Relaxed surfaces of Cu2Mo4O13 (P2/c)

Miller indices refer to the conventional cell with roughly a = 4.0 Å, b = 8.2 Å, c = 17.8 Å, beta = 103.0°. A slab's termination, or an adsorbate's site, needn't be the most stable one. Unless it was free, the lattice is the bulk crystal's, which may come from another functional.

A (10-1) slab (12 Cu, 24 Mo and 78 O atoms), relaxed in r2SCAN with the first 44 atoms held:
114
Lattice="8.1139 0 0 0 16.8319 0 0 0 28.9097" pbc="T T F"
Mo 2.848 6.987 11.773
Mo 0.299 9.944 11.827
Cu 6.395 4.171 12.436
Cu 3.965 12.587 12.436
Mo 0.299 15.229 13.044
Mo 2.848 1.354 13.098
O 7.836 6.87 13.348
O 1.467 13.933 13.327
O 1.24 0.02 13.427
O 3.889 2.75 13.368
O 5.321 9.67 13.405
O 6.826 14.294 13.385
O 4.057 16.782 13.445
O 1.287 2.438 13.505
O 2.792 7.062 13.486
O 0.278 9.862 13.543
O 4.225 13.982 13.522
O 6.874 16.712 13.463
O 6.647 2.799 13.564
Mo 7.815 1.503 13.846
Mo 5.266 15.378 13.792
Cu 4.149 4.146 14.455
Cu 1.719 12.562 14.455
Mo 7.815 6.788 15.063
Mo 5.266 9.745 15.118
O 6.647 5.493 15.346
O 2.792 1.229 15.424
O 1.287 5.853 15.404
O 6.874 8.411 15.447
O 4.225 11.141 15.388
O 0.278 15.261 15.367
O 3.889 5.541 15.541
O 1.24 8.271 15.482
O 4.057 8.341 15.464
O 6.826 10.829 15.524
O 5.321 15.453 15.505
O 7.836 1.421 15.562
O 1.467 11.19 15.583
Mo 2.848 6.937 15.811
Mo 0.299 9.894 15.866
Cu 6.395 4.121 16.474
Cu 3.965 12.537 16.474
Mo 2.848 1.304 17.137
Mo 0.299 15.179 17.083
O 0.054 15.148 7.175
O 2.941 1.271 7.261
Mo 0.052 15.177 8.845
Mo 2.868 1.231 8.926
O 6.802 2.606 9.034
O 7.783 7.017 9.187
O 6.383 14.308 9.162
O 3.949 16.455 9.21
O 1.169 16.759 9.176
O 1.327 2.306 9.305
O 5.279 9.767 9.312
O 1.076 13.835 9.305
O 6.853 16.719 9.344
O 3.94 2.554 9.431
Mo 7.855 1.378 9.763
Cu 6.544 4.113 9.979
Mo 4.927 15.09 9.951
O 3.784 13.792 10.178
Cu 4.039 3.987 10.527
Cu 2.103 12.749 10.5
Mo 7.832 6.899 10.854
Mo 5.266 9.793 10.981
O 1.328 5.974 11.128
O 6.657 5.513 11.184
O 4.016 8.303 11.248
O 1.245 8.352 11.279
O 6.886 8.467 11.343
O 6.875 10.861 11.334
O 1.42 11.2 11.339
O 0.221 15.321 11.342
O 2.774 1.192 11.4
O 3.805 5.544 11.43
O 4.217 11.147 11.383
O 7.795 1.506 11.48
O 5.339 15.548 11.553
O 7.865 6.786 17.305
O 3.929 2.62 17.544
O 2.765 7.024 17.511
O 5.293 9.492 17.5
O 1.399 13.87 17.52
O 6.863 16.629 17.542
O 6.682 2.733 17.599
O 0.235 9.807 17.573
O 6.873 14.252 17.591
O 1.234 16.716 17.647
O 3.989 16.713 17.647
O 1.354 2.303 17.739
O 4.247 13.853 17.748
Mo 7.798 1.431 18.01
Mo 5.292 15.373 17.965
Cu 4.596 4.167 18.399
Cu 1.411 12.455 18.63
O 6.236 5.243 18.928
Cu 3.957 12.391 18.86
Mo 7.505 6.444 18.951
Mo 5.153 9.488 19.217
O 3.513 5.305 19.456
O 1.495 8.339 19.589
O 3.98 10.749 19.602
O 5.376 15.469 19.626
O 7.706 1.335 19.678
O 0.884 5.818 19.725
O 6.917 8.026 19.656
O 4.214 8.005 19.761
O 1.13 11.176 19.84
O 6.609 10.403 19.876
Mo 2.703 6.768 19.974
Mo 0.3 9.635 20.125
O 2.699 6.681 21.638
O 0.314 9.466 21.786
